Relaxed crystal structures

AgAlSeS (Cc), relaxed in HSE06:
{"group": "Cc", "cell": {"a": 8.308, "b": 8.316, "c": 6.697, "beta": 127.23}, "sites": [["Ag", "4a", 0, 0.1378, 0], ["Al", "4a", 0.0164, 0.3805, 0.5007], ["Se", "4a", 0.1562, 0.1419, 0.7485], ["S", "4a", 0.1157, 0.4006, 0.2523]]}

AgMgBeAlTe4 (I-4), relaxed in HSE06:
{"group": "I-4", "cell": {"a": 6.254, "c": 11.888}, "sites": [["Ag", "2a", 0, 0, 0], ["Be", "2b", 0, 0, 0.5], ["Mg", "2c", 0, 0.5, 0.25], ["Al", "2d", 0, 0.5, 0.75], ["Te", "8g", 0.2852, 0.2619, 0.119]]}

AgZnBeAlSe4 (I-4), relaxed in HSE06:
{"group": "I-4", "cell": {"a": 5.701, "c": 10.876}, "sites": [["Ag", "2a", 0, 0, 0], ["Be", "2b", 0, 0, 0.5], ["Zn", "2c", 0, 0.5, 0.25], ["Al", "2d", 0, 0.5, 0.75], ["Se", "8g", 0.2847, 0.2726, 0.124]]}

AgBe2AlTe4 (I-42m), relaxed in HSE06:
{"group": "I-42m", "cell": {"a": 5.941, "c": 11.952}, "sites": [["Ag", "2a", 0, 0, 0], ["Al", "2b", 0, 0, 0.5], ["Be", "4d", 0, 0.5, 0.25], ["Te", "8i", 0.2588, 0.2588, 0.1391]]}

AgMgBeAlTe4 (Pc), relaxed in HSE06:
{"group": "Pn", "cell": {"a": 8.786, "b": 7.427, "c": 7.144, "beta": 90.17}, "sites": [["Mg", "2a", 0.25, 0.3393, 0], ["Be", "2a", 0.7524, 0.3261, 0.0011], ["Ag", "2a", 0.5034, 0.8381, 0.0071], ["Al", "2a", 0.0001, 0.822, 0.0008], ["Te", "2a", 0.2599, 0.3601, 0.3923], ["Te", "2a", 0.7426, 0.3162, 0.346], ["Te", "2a", 0.4797, 0.8391, 0.3963], ["Te", "2a", 0.0226, 0.8094, 0.3686]]}
